Relaxed structures: I4/mmm TaNi2(001) on P63mc GaN(10-10)

5 cells of TaNi2(001) on 3 of GaN(10-10), with [010] along [1-210]; the film is strained by +1.5% and −0.8% in the plane and −0.1% along its normal. The learned potential PET-MAD placed the film on the substrate, for up to three pairs of terminations. DFT then relaxed up to 6 Å on each side of the interface, with the rest of the substrate held and the rest of the film rigid, and the same atoms of each slab alone.

The interface (42 Ga, 42 N, 30 Ni and 15 Ta atoms), relaxed in r2SCAN+rVV10:
129
Lattice="3.1824 0 0 0 15.5482 0 0 0 43.2" pbc="T T F"
N 0.001 3.224 6.816
N 0.001 8.407 6.816
N 0.001 13.59 6.816
Ga 3.181 5.015 7.08
Ga 3.181 10.198 7.08
Ga 3.181 15.38 7.08
Ga 1.593 2.605 7.621
Ga 1.593 7.788 7.621
Ga 1.593 12.971 7.621
N 1.591 0.658 7.695
N 1.591 5.841 7.695
N 1.591 11.024 7.695
N 1.592 3.223 9.541
N 1.592 8.406 9.541
N 1.592 13.588 9.541
Ga 1.59 5.163 9.595
Ga 1.59 10.346 9.595
Ga 1.59 15.528 9.595
Ga 0.001 2.606 10.449
Ga 0.001 7.788 10.449
Ga 0.001 12.971 10.449
N 3.181 0.646 10.459
N 3.181 5.829 10.459
N 3.181 11.012 10.459
Ga 0 0 12.297
N 0 3.23 12.297
Ga 0 5.183 12.297
N 0 8.413 12.297
Ga 0 10.365 12.297
N 0 13.596 12.297
N 1.591 0.639 13.216
Ga 1.591 2.591 13.216
N 1.591 5.822 13.216
Ga 1.591 7.774 13.216
N 1.591 11.004 13.216
Ga 1.591 12.957 13.216
Ga 1.591 0 15.053
N 1.591 3.23 15.053
Ga 1.591 5.183 15.053
N 1.591 8.413 15.053
Ga 1.591 10.365 15.053
N 1.591 13.596 15.053
N 0 0.639 15.972
Ga 0 2.591 15.972
N 0 5.822 15.972
Ga 0 7.774 15.972
N 0 11.004 15.972
Ga 0 12.957 15.972
Ga 0 0 17.809
N 0 3.23 17.809
Ga 0 5.183 17.809
N 0 8.413 17.809
Ga 0 10.365 17.809
N 0 13.596 17.809
N 1.591 0.639 18.728
Ga 1.591 2.591 18.728
N 1.591 5.822 18.728
Ga 1.591 7.774 18.728
N 1.591 11.004 18.728
Ga 1.591 12.957 18.728
Ga 1.591 5.173 20.54
N 1.591 8.43 20.536
N 1.591 3.22 20.565
Ga 1.591 10.382 20.567
N 1.592 13.6 20.567
Ga 1.592 15.544 20.601
N 0 5.833 21.422
Ga 0 7.786 21.419
Ga 0 2.568 21.465
N 0 11.011 21.485
Ga 0 12.96 21.492
N 0 0.632 21.567
Ga 0 5.209 23.244
N 0 8.409 23.241
N 0 3.255 23.277
Ga 0.001 10.356 23.336
N 0.001 13.627 23.319
Ga 0.001 0.034 23.464
N 1.591 5.784 24.129
Ga 1.591 7.733 24.135
N 1.592 11.046 24.172
Ga 1.591 2.846 24.274
Ga 1.592 12.999 24.265
N 1.592 0.568 24.483
Ni 1.592 5.282 25.974
Ni 1.593 11.121 26.043
Ni 1.593 14.736 26.032
Ni 1.593 1.615 26.157
Ni 1.593 8.245 26.355
Ta 0.002 3.522 27.198
Ta 0.002 12.879 27.198
Ta 0.002 6.67 27.434
Ta 0.002 9.761 27.483
Ta 0.002 0.391 27.57
Ni 1.593 2.11 28.633
Ni 1.593 5 28.556
Ni 1.593 11.421 28.59
Ni 1.593 14.271 28.632
Ni 1.593 8.186 28.789
Ni 0.002 3.557 29.918
Ni 0.002 12.848 29.929
Ni 0.002 0.427 29.974
Ni 0.002 6.582 29.953
Ni 0.002 9.812 29.966
Ta 1.593 1.979 31.263
Ta 1.593 5.089 31.263
Ta 1.593 8.198 31.263
Ta 1.593 11.308 31.263
Ta 1.593 14.418 31.263
Ni 3.182 0.425 32.565
Ni 3.182 3.535 32.565
Ni 3.182 6.645 32.565
Ni 3.182 9.754 32.565
Ni 3.182 12.864 32.565
Ni 1.59 1.98 33.828
Ni 1.59 5.09 33.828
Ni 1.59 8.2 33.828
Ni 1.59 11.309 33.828
Ni 1.59 14.419 33.828
Ta 3.179 0.421 35.176
Ta 3.179 3.531 35.176
Ta 3.179 6.64 35.176
Ta 3.179 9.75 35.176
Ta 3.179 12.86 35.176
Ni 1.587 1.978 36.394
Ni 1.587 5.087 36.394
Ni 1.587 8.197 36.394
Ni 1.587 11.306 36.394
Ni 1.587 14.416 36.394

The strained slab of I4/mmm TaNi2(001) alone (30 Ni and 15 Ta atoms), relaxed in r2SCAN+rVV10:
45
Lattice="3.1824 0 0 0 15.5482 0 0 0 24" pbc="T T F"
Ni 1.593 1.978 6.874
Ni 1.593 5.087 6.874
Ni 1.593 8.197 6.874
Ni 1.593 11.306 6.874
Ni 1.593 14.416 6.874
Ta 0.002 0.423 8.103
Ta 0.002 3.532 8.103
Ta 0.002 6.642 8.103
Ta 0.002 9.752 8.103
Ta 0.002 12.861 8.103
Ni 1.593 1.978 9.424
Ni 1.593 5.087 9.424
Ni 1.593 8.197 9.424
Ni 1.593 11.307 9.424
Ni 1.593 14.416 9.424
Ni 0.002 0.423 10.692
Ni 0.002 3.532 10.692
Ni 0.002 6.642 10.692
Ni 0.002 9.752 10.692
Ni 0.002 12.861 10.692
Ta 1.593 1.977 12.002
Ta 1.593 5.087 12.002
Ta 1.593 8.197 12.002
Ta 1.593 11.306 12.002
Ta 1.593 14.416 12.002
Ni 0 0.423 13.304
Ni 0 3.533 13.304
Ni 0 6.643 13.304
Ni 0 9.752 13.304
Ni 0 12.862 13.304
Ni 1.591 1.978 14.568
Ni 1.591 5.088 14.568
Ni 1.591 8.198 14.568
Ni 1.591 11.307 14.568
Ni 1.591 14.417 14.568
Ta 3.18 0.419 15.915
Ta 3.18 3.529 15.915
Ta 3.18 6.638 15.915
Ta 3.18 9.748 15.915
Ta 3.18 12.858 15.915
Ni 1.587 1.976 17.133
Ni 1.587 5.085 17.133
Ni 1.587 8.195 17.133
Ni 1.587 11.305 17.133
Ni 1.587 14.414 17.133
